Relaxed structures from a DFT study of the bcc Mo(110) / 7 atomic planes of N-terminated WC-type TaN(0001) / bcc Mo(110) junction

They can include metastable forms and reference structures, such as a clean host or a free molecule. Learned potentials proposed many of the starting structures, and made any amorphous part.

The stack (Mo148N56Ta42), relaxed in r2SCAN under constraints:
246
Lattice="7.735 0 0 0 13.5811 0 0 0 43" pbc="T T F"
Mo 3.867 0 6.5
Mo 6.446 0.905 6.5
Mo 1.289 1.811 6.5
Mo 3.867 2.716 6.5
Mo 6.446 3.622 6.5
Mo 1.289 4.527 6.5
Mo 3.867 5.432 6.5
Mo 6.446 6.338 6.5
Mo 1.289 7.243 6.5
Mo 3.867 8.149 6.5
Mo 6.446 9.054 6.5
Mo 1.289 9.959 6.5
Mo 3.867 10.865 6.5
Mo 6.446 11.77 6.5
Mo 1.289 12.676 6.5
Mo 0 0 8.731
Mo 2.578 0.905 8.731
Mo 5.157 1.811 8.731
Mo 0 2.716 8.731
Mo 2.578 3.622 8.731
Mo 5.157 4.527 8.731
Mo 0 5.432 8.731
Mo 2.578 6.338 8.731
Mo 5.157 7.243 8.731
Mo 0 8.149 8.731
Mo 2.578 9.054 8.731
Mo 5.157 9.959 8.731
Mo 0 10.865 8.731
Mo 2.578 11.77 8.731
Mo 5.157 12.676 8.731
Mo 1.309 4.524 10.936
Mo 3.884 5.432 10.929
Mo 6.454 6.341 10.94
Mo 3.851 8.172 10.949
Mo 6.456 0.897 10.958
Mo 1.304 1.803 10.954
Mo 3.886 2.713 10.954
Mo 6.466 3.622 10.952
Mo 1.285 7.256 10.951
Mo 6.423 9.074 10.952
Mo 1.261 9.969 10.966
Mo 3.841 10.87 10.978
Mo 6.427 11.771 10.981
Mo 1.281 12.671 10.975
Mo 3.87 13.573 10.966
Mo 2.586 6.34 13.139
Mo 5.098 7.264 13.123
Mo 0.056 0.031 13.214
Mo 2.655 0.927 13.189
Mo 5.242 1.815 13.167
Mo 0.089 2.71 13.159
Mo 2.665 3.612 13.163
Mo 5.235 4.519 13.19
Mo 0.055 5.427 13.184
Mo 7.629 8.166 13.169
Mo 2.463 9.063 13.214
Mo 5.057 9.974 13.234
Mo 7.673 10.889 13.242
Mo 2.559 11.8 13.24
Mo 5.179 12.71 13.231
Mo 6.094 9.021 15.45
Mo 4.123 0.26 15.465
Mo 6.849 1.227 15.467
Mo 1.867 2.188 15.473
Mo 4.647 3.153 15.483
Mo 7.435 4.13 15.491
Mo 2.499 5.122 15.487
Mo 5.34 6.125 15.481
Mo 0.492 7.094 15.482
Mo 3.32 8.046 15.473
Mo 1.073 9.992 15.452
Mo 3.764 10.958 15.458
Mo 6.452 11.918 15.464
Mo 1.415 12.878 15.466
N 2.498 0.581 16.89
N 5.244 1.54 16.893
N 0.267 2.498 16.898
N 3.038 3.457 16.901
N 5.821 4.419 16.901
N 0.877 5.387 16.897
N 3.679 6.365 16.882
N 6.491 7.354 16.858
N 1.542 8.343 16.866
N 4.296 9.32 16.876
N 7.043 10.291 16.885
N 2.043 11.261 16.892
N 4.771 12.229 16.892
N 7.499 13.197 16.891
Ta 4.188 0.245 18.299
Ta 6.941 1.212 18.302
Ta 1.966 2.181 18.305
Ta 4.732 3.15 18.308
Ta 7.504 4.117 18.309
Ta 2.548 5.086 18.307
Ta 5.331 6.058 18.3
Ta 0.377 7.031 18.297
Ta 3.152 8.002 18.296
Ta 5.916 8.973 18.29
Ta 0.935 9.946 18.292
Ta 3.684 10.917 18.294
Ta 6.43 11.887 18.295
Ta 1.44 12.857 18.297
N 2.539 0.568 19.748
N 3.675 6.387 19.746
N 6.444 7.357 19.74
N 1.474 8.328 19.738
N 4.235 9.299 19.736
N 6.992 10.269 19.737
N 2.011 11.24 19.74
N 4.764 12.21 19.743
N 7.518 13.18 19.745
N 5.299 1.537 19.752
N 0.328 2.506 19.755
N 3.095 3.477 19.757
N 5.865 4.448 19.755
N 0.903 5.418 19.752
Ta 4.201 0.243 21.185
Ta 6.966 1.213 21.188
Ta 1.997 2.183 21.192
Ta 4.766 3.154 21.193
Ta 7.534 4.124 21.193
Ta 2.568 5.094 21.193
Ta 5.334 6.064 21.189
Ta 0.362 7.034 21.186
Ta 3.123 8.004 21.184
Ta 5.882 8.974 21.181
Ta 0.903 9.943 21.18
Ta 3.659 10.913 21.181
Ta 6.416 11.883 21.181
Ta 1.44 12.853 21.183
N 2.541 0.566 22.623
N 5.311 1.537 22.628
N 0.349 2.506 22.633
N 3.121 3.477 22.638
N 5.891 4.449 22.637
N 0.922 5.42 22.636
N 3.683 6.39 22.632
N 6.441 7.361 22.626
N 1.461 8.33 22.623
N 4.214 9.299 22.62
N 6.967 10.268 22.619
N 1.987 11.237 22.619
N 4.746 12.206 22.619
N 7.509 13.177 22.62
Ta 4.185 0.236 24.067
Ta 6.964 1.206 24.071
Ta 2.012 2.178 24.077
Ta 4.794 3.152 24.079
Ta 7.57 4.123 24.079
Ta 2.601 5.094 24.083
Ta 5.358 6.068 24.078
Ta 0.373 7.038 24.075
Ta 3.119 8.007 24.072
Ta 5.864 8.976 24.07
Ta 0.876 9.945 24.069
Ta 3.628 10.912 24.068
Ta 6.386 11.881 24.067
Ta 1.414 12.849 24.066
N 2.504 0.537 25.475
N 5.295 1.507 25.48
N 0.365 2.486 25.496
N 3.177 3.477 25.518
N 5.961 4.466 25.507
N 0.981 5.441 25.495
N 3.728 6.412 25.485
N 6.464 7.381 25.478
N 1.458 8.349 25.477
N 4.185 9.316 25.479
N 6.919 10.28 25.48
N 1.93 11.239 25.478
N 4.687 12.197 25.475
N 7.457 13.156 25.474
Mo 4.12 0.25 26.884
Mo 6.921 1.245 26.889
Mo 2.032 2.248 26.895
Mo 4.92 3.214 26.893
Mo 0.008 4.167 26.903
Mo 2.778 5.143 26.924
Mo 5.489 6.113 26.919
Mo 0.445 7.079 26.912
Mo 3.133 8.038 26.906
Mo 5.832 8.997 26.904
Mo 0.806 9.96 26.905
Mo 3.533 10.926 26.904
Mo 6.287 11.887 26.899
Mo 1.332 12.852 26.89
Mo 1.729 6.09 29.137
Mo 4.347 7.005 29.13
Mo 6.968 7.916 29.132
Mo 1.853 8.824 29.142
Mo 1.903 0.634 29.181
Mo 4.457 1.541 29.192
Mo 6.985 2.457 29.238
Mo 1.763 3.38 29.248
Mo 4.296 4.28 29.199
Mo 6.868 5.179 29.156
Mo 4.464 9.726 29.159
Mo 7.062 10.621 29.185
Mo 1.913 11.509 29.206
Mo 4.494 12.405 29.215
Mo 7.069 13.307 29.208
Mo 5.714 0.639 31.437
Mo 0.553 1.547 31.443
Mo 3.123 2.457 31.431
Mo 5.689 3.372 31.421
Mo 0.52 4.287 31.424
Mo 3.092 5.188 31.419
Mo 5.666 6.084 31.404
Mo 0.512 6.984 31.394
Mo 3.098 7.885 31.391
Mo 5.687 8.786 31.398
Mo 0.54 9.688 31.407
Mo 3.127 10.593 31.415
Mo 5.709 11.498 31.419
Mo 0.557 12.409 31.418
Mo 3.136 13.318 31.421
Mo 1.826 0.642 33.641
Mo 4.405 1.547 33.641
Mo 6.983 2.453 33.641
Mo 1.826 3.358 33.641
Mo 4.405 4.263 33.641
Mo 6.983 5.169 33.641
Mo 1.826 6.074 33.641
Mo 4.405 6.98 33.641
Mo 6.983 7.885 33.641
Mo 1.826 8.79 33.641
Mo 4.405 9.696 33.641
Mo 6.983 10.601 33.641
Mo 1.826 11.507 33.641
Mo 4.405 12.412 33.641
Mo 6.983 13.317 33.641
Mo 5.694 0.642 35.872
Mo 0.537 1.547 35.872
Mo 3.116 2.453 35.872
Mo 5.694 3.358 35.872
Mo 0.537 4.263 35.872
Mo 3.116 5.169 35.872
Mo 5.694 6.074 35.872
Mo 0.537 6.98 35.872
Mo 3.116 7.885 35.872
Mo 5.694 8.79 35.872
Mo 0.537 9.696 35.872
Mo 3.116 10.601 35.872
Mo 5.694 11.507 35.872
Mo 0.537 12.412 35.872
Mo 3.116 13.317 35.872

The stack (Mo148N56Ta42), relaxed in r2SCAN under constraints:
246
Lattice="7.735 0 0 0 13.5811 0 0 0 43" pbc="T T F"
Mo 3.867 0 6.5
Mo 6.446 0.905 6.5
Mo 1.289 1.811 6.5
Mo 3.867 2.716 6.5
Mo 6.446 3.622 6.5
Mo 1.289 4.527 6.5
Mo 3.867 5.432 6.5
Mo 6.446 6.338 6.5
Mo 1.289 7.243 6.5
Mo 3.867 8.149 6.5
Mo 6.446 9.054 6.5
Mo 1.289 9.959 6.5
Mo 3.867 10.865 6.5
Mo 6.446 11.77 6.5
Mo 1.289 12.676 6.5
Mo 0 0 8.731
Mo 2.578 0.905 8.731
Mo 5.157 1.811 8.731
Mo 0 2.716 8.731
Mo 2.578 3.622 8.731
Mo 5.157 4.527 8.731
Mo 0 5.432 8.731
Mo 2.578 6.338 8.731
Mo 5.157 7.243 8.731
Mo 0 8.149 8.731
Mo 2.578 9.054 8.731
Mo 5.157 9.959 8.731
Mo 0 10.865 8.731
Mo 2.578 11.77 8.731
Mo 5.157 12.676 8.731
Mo 3.85 0.002 10.929
Mo 6.426 0.907 10.939
Mo 3.882 10.843 10.95
Mo 1.279 12.673 10.936
Mo 1.269 1.81 10.953
Mo 3.849 2.721 10.954
Mo 6.431 3.63 10.954
Mo 1.28 4.535 10.959
Mo 3.867 5.44 10.968
Mo 6.456 6.341 10.977
Mo 1.309 7.242 10.981
Mo 3.894 8.143 10.976
Mo 6.473 9.042 10.964
Mo 1.311 9.938 10.95
Mo 6.448 11.76 10.95
Mo 2.625 11.751 13.12
Mo 5.138 12.675 13.147
Mo 7.674 0.005 13.189
Mo 2.498 0.914 13.184
Mo 5.069 1.82 13.16
Mo 7.646 2.721 13.159
Mo 2.493 3.615 13.17
Mo 5.082 4.503 13.195
Mo 7.683 5.401 13.219
Mo 2.562 6.305 13.234
Mo 5.183 7.214 13.242
Mo 0.07 8.126 13.241
Mo 2.683 9.041 13.231
Mo 5.273 9.949 13.208
Mo 0.1 10.845 13.158
Mo 5.285 0.328 15.486
Mo 0.345 1.319 15.487
Mo 3.132 2.294 15.479
Mo 5.907 3.257 15.47
Mo 0.918 4.219 15.466
Mo 3.639 5.187 15.466
Mo 6.343 6.148 15.467
Mo 1.304 7.106 15.465
Mo 3.99 8.067 15.459
Mo 6.685 9.033 15.452
Mo 1.673 10.006 15.454
Mo 4.459 10.976 15.476
Mo 7.302 11.927 15.481
Mo 2.452 12.905 15.479
N 6.906 0.059 16.894
N 1.96 1.026 16.898
N 4.741 1.987 16.897
N 7.507 2.946 16.895
N 2.526 3.904 16.891
N 5.268 4.865 16.891
N 0.263 5.83 16.893
N 2.989 6.798 16.896
N 5.718 7.766 16.894
N 0.722 8.735 16.886
N 3.47 9.706 16.876
N 6.23 10.685 16.863
N 1.29 11.676 16.859
N 4.104 12.663 16.883
Ta 5.233 0.359 18.302
Ta 0.276 1.329 18.304
Ta 3.046 2.296 18.304
Ta 5.809 3.265 18.303
Ta 0.83 4.234 18.301
Ta 3.579 5.202 18.301
Ta 6.324 6.171 18.3
Ta 1.333 7.14 18.299
Ta 4.079 8.109 18.298
Ta 6.829 9.08 18.295
Ta 1.852 10.053 18.293
Ta 4.621 11.024 18.296
Ta 7.4 11.995 18.296
Ta 2.449 12.969 18.297
N 6.882 0.028 19.746
N 1.92 0.999 19.749
N 2.475 3.909 19.75
N 5.228 4.878 19.749
N 0.244 5.847 19.749
N 2.994 6.817 19.748
N 5.747 7.787 19.746
N 0.768 8.757 19.742
N 3.529 9.727 19.74
N 6.295 10.698 19.739
N 1.332 11.669 19.738
N 4.106 12.639 19.743
N 4.689 1.97 19.75
N 7.452 2.94 19.75
Ta 5.226 0.352 21.184
Ta 0.261 1.323 21.185
Ta 3.026 2.293 21.187
Ta 5.787 3.264 21.187
Ta 0.808 4.234 21.188
Ta 3.562 5.204 21.188
Ta 6.315 6.173 21.188
Ta 1.333 7.143 21.188
Ta 4.089 8.113 21.188
Ta 6.849 9.082 21.186
Ta 1.878 10.052 21.184
Ta 4.646 11.022 21.184
Ta 7.417 11.992 21.183
Ta 2.455 12.962 21.182
N 6.891 0.029 22.62
N 1.925 0.999 22.621
N 4.689 1.97 22.623
N 7.448 2.939 22.625
N 2.468 3.908 22.626
N 5.219 4.877 22.627
N 0.234 5.847 22.629
N 2.986 6.817 22.631
N 5.741 7.788 22.633
N 0.766 8.758 22.632
N 3.532 9.729 22.631
N 6.302 10.699 22.628
N 1.342 11.669 22.623
N 4.118 12.639 22.62
Ta 5.251 0.357 24.066
Ta 0.284 1.325 24.068
Ta 3.045 2.294 24.071
Ta 5.8 3.262 24.073
Ta 0.813 4.231 24.074
Ta 3.557 5.2 24.075
Ta 6.301 6.17 24.076
Ta 1.312 7.14 24.076
Ta 4.064 8.113 24.079
Ta 6.825 9.084 24.076
Ta 1.862 10.055 24.074
Ta 4.643 11.027 24.073
Ta 7.428 11.999 24.069
Ta 2.475 12.97 24.066
N 6.94 0.051 25.473
N 1.981 1.012 25.475
N 4.742 1.97 25.479
N 7.492 2.928 25.482
N 2.494 3.892 25.482
N 5.222 4.858 25.479
N 0.213 5.827 25.478
N 2.945 6.796 25.483
N 5.688 7.766 25.491
N 0.703 8.74 25.5
N 3.477 9.725 25.513
N 6.284 10.716 25.499
N 1.358 11.697 25.48
N 4.153 12.67 25.473
Mo 5.328 0.352 26.887
Mo 0.377 1.32 26.897
Mo 3.141 2.282 26.905
Mo 5.876 3.247 26.908
Mo 0.853 4.213 26.907
Mo 3.553 5.173 26.907
Mo 6.244 6.131 26.911
Mo 1.196 7.096 26.917
Mo 3.898 8.064 26.923
Mo 6.65 9.04 26.907
Mo 1.722 9.999 26.891
Mo 4.599 10.955 26.89
Mo 7.461 11.951 26.889
Mo 2.538 12.95 26.883
Mo 4.854 4.4 29.145
Mo 7.472 5.308 29.134
Mo 2.358 6.218 29.129
Mo 4.978 7.132 29.134
Mo 7.581 8.046 29.149
Mo 2.223 0.819 29.214
Mo 4.803 1.718 29.21
Mo 7.388 2.608 29.192
Mo 2.246 3.5 29.166
Mo 2.425 8.947 29.184
Mo 4.969 9.844 29.238
Mo 7.485 10.761 29.246
Mo 2.271 11.681 29.203
Mo 4.818 12.588 29.177
Mo 7.384 13.497 29.201
Mo 6.16 0.813 31.417
Mo 1.006 1.725 31.419
Mo 3.588 2.631 31.416
Mo 6.174 3.536 31.409
Mo 1.027 4.44 31.4
Mo 3.616 5.34 31.392
Mo 6.203 6.241 31.392
Mo 1.051 7.142 31.4
Mo 3.626 8.039 31.415
Mo 6.199 8.937 31.423
Mo 1.031 9.849 31.42
Mo 3.597 10.765 31.427
Mo 6.165 11.676 31.441
Mo 1.004 12.585 31.44
Mo 3.581 13.488 31.425
Mo 2.312 0.812 33.641
Mo 4.89 1.717 33.641
Mo 7.469 2.623 33.641
Mo 2.312 3.528 33.641
Mo 4.89 4.434 33.641
Mo 7.469 5.339 33.641
Mo 2.312 6.244 33.641
Mo 4.89 7.15 33.641
Mo 7.469 8.055 33.641
Mo 2.312 8.961 33.641
Mo 4.89 9.866 33.641
Mo 7.469 10.771 33.641
Mo 2.312 11.677 33.641
Mo 4.89 12.582 33.641
Mo 7.469 13.488 33.641
Mo 6.18 0.812 35.872
Mo 1.023 1.717 35.872
Mo 3.601 2.623 35.872
Mo 6.18 3.528 35.872
Mo 1.023 4.434 35.872
Mo 3.601 5.339 35.872
Mo 6.18 6.244 35.872
Mo 1.023 7.15 35.872
Mo 3.601 8.055 35.872
Mo 6.18 8.961 35.872
Mo 1.023 9.866 35.872
Mo 3.601 10.771 35.872
Mo 6.18 11.677 35.872
Mo 1.023 12.582 35.872
Mo 3.601 13.488 35.872

The stack (Mo148N56Ta42), relaxed in r2SCAN under constraints:
246
Lattice="7.735 0 0 0 13.5811 0 0 0 43" pbc="T T F"
Mo 3.867 0 6.5
Mo 6.446 0.905 6.5
Mo 1.289 1.811 6.5
Mo 3.867 2.716 6.5
Mo 6.446 3.622 6.5
Mo 1.289 4.527 6.5
Mo 3.867 5.432 6.5
Mo 6.446 6.338 6.5
Mo 1.289 7.243 6.5
Mo 3.867 8.149 6.5
Mo 6.446 9.054 6.5
Mo 1.289 9.959 6.5
Mo 3.867 10.865 6.5
Mo 6.446 11.77 6.5
Mo 1.289 12.676 6.5
Mo 0 0 8.731
Mo 2.578 0.905 8.731
Mo 5.157 1.811 8.731
Mo 0 2.716 8.731
Mo 2.578 3.622 8.731
Mo 5.157 4.527 8.731
Mo 0 5.432 8.731
Mo 2.578 6.338 8.731
Mo 5.157 7.243 8.731
Mo 0 8.149 8.731
Mo 2.578 9.054 8.731
Mo 5.157 9.959 8.731
Mo 0 10.865 8.731
Mo 2.578 11.77 8.731
Mo 5.157 12.676 8.731
Mo 3.852 0.001 10.936
Mo 6.429 0.907 10.942
Mo 1.281 12.673 10.944
Mo 1.272 1.811 10.954
Mo 3.853 2.72 10.957
Mo 6.435 3.63 10.956
Mo 1.283 4.536 10.958
Mo 3.869 5.441 10.964
Mo 6.456 6.342 10.973
Mo 1.309 7.242 10.976
Mo 3.894 8.142 10.973
Mo 6.474 9.042 10.965
Mo 1.313 9.939 10.953
Mo 3.883 10.842 10.951
Mo 6.448 11.759 10.953
Mo 2.619 11.763 13.136
Mo 7.683 0.012 13.189
Mo 2.506 0.92 13.192
Mo 5.075 1.826 13.166
Mo 7.652 2.726 13.159
Mo 2.501 3.622 13.166
Mo 5.09 4.513 13.187
Mo 7.688 5.407 13.212
Mo 2.563 6.311 13.229
Mo 5.18 7.22 13.238
Mo 0.061 8.132 13.237
Mo 2.669 9.046 13.224
Mo 5.259 9.956 13.204
Mo 0.088 10.857 13.168
Mo 5.141 12.681 13.151
Mo 5.225 0.303 15.502
Mo 0.277 1.288 15.507
Mo 3.061 2.26 15.5
Mo 5.85 3.23 15.481
Mo 0.88 4.193 15.466
Mo 3.612 5.157 15.463
Mo 6.328 6.123 15.467
Mo 1.301 7.088 15.468
Mo 4.001 8.055 15.464
Mo 6.704 9.021 15.457
Mo 1.697 9.987 15.458
Mo 4.464 10.958 15.479
Mo 7.283 11.915 15.493
Mo 2.405 12.887 15.497
N 5.234 4.851 16.849
N 0.234 5.812 16.847
N 2.962 6.777 16.845
N 5.69 7.746 16.842
N 0.69 8.717 16.837
N 3.438 9.689 16.835
N 6.206 10.665 16.835
N 1.263 11.653 16.837
N 6.862 0.033 16.863
N 1.917 1.002 16.862
N 4.7 1.972 16.858
N 7.471 2.938 16.856
N 2.491 3.895 16.853
N 4.067 12.639 16.854
Ta 3.548 0.658 18.232
Ta 6.323 1.628 18.235
Ta 1.357 2.595 18.236
Ta 4.117 3.561 18.235
Ta 6.871 4.527 18.232
Ta 1.885 5.494 18.228
Ta 4.63 6.461 18.224
Ta 7.375 7.431 18.219
Ta 2.389 8.402 18.215
Ta 5.144 9.374 18.213
Ta 0.173 10.348 18.213
Ta 2.945 11.322 18.217
Ta 5.723 12.295 18.224
Ta 0.769 13.267 18.227
N 6.851 0.004 19.678
N 1.888 0.974 19.682
N 4.656 1.945 19.684
N 7.42 2.915 19.685
N 2.444 3.885 19.684
N 5.199 4.855 19.68
N 0.216 5.824 19.676
N 2.967 6.794 19.671
N 5.72 7.763 19.667
N 0.74 8.733 19.663
N 3.501 9.703 19.662
N 6.267 10.673 19.663
N 1.303 11.643 19.666
N 4.077 12.614 19.672
Ta 3.543 0.651 21.111
Ta 6.311 1.621 21.114
Ta 1.339 2.591 21.115
Ta 4.099 3.56 21.113
Ta 6.855 4.53 21.111
Ta 1.874 5.5 21.107
Ta 4.627 6.47 21.104
Ta 7.381 7.439 21.1
Ta 2.403 8.409 21.097
Ta 5.165 9.379 21.095
Ta 0.195 10.35 21.095
Ta 2.965 11.32 21.098
Ta 5.736 12.291 21.103
Ta 0.773 13.261 21.107
N 0.212 5.827 22.548
N 2.963 6.796 22.544
N 5.716 7.765 22.541
N 0.739 8.734 22.538
N 3.501 9.702 22.536
N 6.269 10.672 22.537
N 1.306 11.643 22.541
N 4.081 12.612 22.547
N 6.856 0.001 22.554
N 1.893 0.972 22.559
N 4.66 1.944 22.56
N 7.422 2.916 22.56
N 2.443 3.887 22.557
N 5.197 4.858 22.552
Ta 3.565 0.647 23.998
Ta 6.337 1.618 24.002
Ta 1.363 2.591 24.004
Ta 4.115 3.564 24
Ta 6.861 4.534 23.998
Ta 1.87 5.504 23.995
Ta 4.615 6.473 23.993
Ta 7.363 7.441 23.99
Ta 2.382 8.408 23.987
Ta 5.143 9.377 23.984
Ta 0.176 10.344 23.983
Ta 2.952 11.312 23.985
Ta 5.734 12.283 23.991
Ta 0.784 13.256 23.996
N 1.953 0.98 25.437
N 4.723 1.964 25.424
N 7.473 2.937 25.414
N 2.48 3.908 25.406
N 5.211 4.877 25.401
N 0.202 5.846 25.401
N 2.931 6.812 25.402
N 5.669 7.774 25.401
N 0.685 8.731 25.397
N 3.447 9.689 25.393
N 6.224 10.649 25.392
N 1.276 11.612 25.394
N 4.072 12.585 25.404
N 6.883 13.569 25.426
Mo 3.714 0.7 26.815
Mo 6.514 1.663 26.833
Mo 1.522 2.639 26.846
Mo 4.222 3.607 26.838
Mo 6.909 4.572 26.832
Mo 1.866 5.53 26.827
Mo 4.568 6.491 26.826
Mo 7.283 7.456 26.826
Mo 2.286 8.42 26.822
Mo 5.052 9.381 26.814
Mo 0.102 10.351 26.804
Mo 2.893 11.335 26.802
Mo 5.711 12.336 26.81
Mo 0.845 13.327 26.812
Mo 2.977 1.746 29.099
Mo 5.559 2.65 29.068
Mo 0.43 3.564 29.054
Mo 3.05 4.478 29.051
Mo 5.671 5.388 29.056
Mo 0.553 6.294 29.068
Mo 3.159 7.194 29.089
Mo 5.751 8.085 29.115
Mo 0.601 8.975 29.131
Mo 3.179 9.874 29.134
Mo 5.752 10.777 29.118
Mo 0.582 11.686 29.098
Mo 3.126 12.594 29.13
Mo 0.428 0.85 29.153
Mo 5.644 13.516 29.17
Mo 4.37 0.846 31.341
Mo 6.938 1.757 31.344
Mo 1.776 2.654 31.334
Mo 4.352 3.551 31.32
Mo 6.936 4.453 31.312
Mo 1.788 5.353 31.313
Mo 4.377 6.254 31.322
Mo 6.965 7.158 31.331
Mo 1.815 8.063 31.337
Mo 4.397 8.97 31.339
Mo 6.978 9.882 31.337
Mo 1.822 10.787 31.347
Mo 1.804 13.511 31.345
Mo 4.399 11.69 31.362
Mo 6.972 12.599 31.36
Mo 0.513 0.828 33.561
Mo 3.091 1.734 33.561
Mo 5.669 2.639 33.561
Mo 0.513 3.544 33.561
Mo 3.091 4.45 33.561
Mo 5.669 5.355 33.561
Mo 0.513 6.261 33.561
Mo 3.091 7.166 33.561
Mo 5.669 8.071 33.561
Mo 0.513 8.977 33.561
Mo 3.091 9.882 33.561
Mo 5.669 10.788 33.561
Mo 0.513 11.693 33.561
Mo 3.091 12.598 33.561
Mo 5.669 13.504 33.561
Mo 4.38 0.828 35.792
Mo 6.958 1.734 35.792
Mo 1.802 2.639 35.792
Mo 4.38 3.544 35.792
Mo 6.958 4.45 35.792
Mo 1.802 5.355 35.792
Mo 4.38 6.261 35.792
Mo 6.958 7.166 35.792
Mo 1.802 8.071 35.792
Mo 4.38 8.977 35.792
Mo 6.958 9.882 35.792
Mo 1.802 10.788 35.792
Mo 4.38 11.693 35.792
Mo 6.958 12.598 35.792
Mo 1.802 13.504 35.792
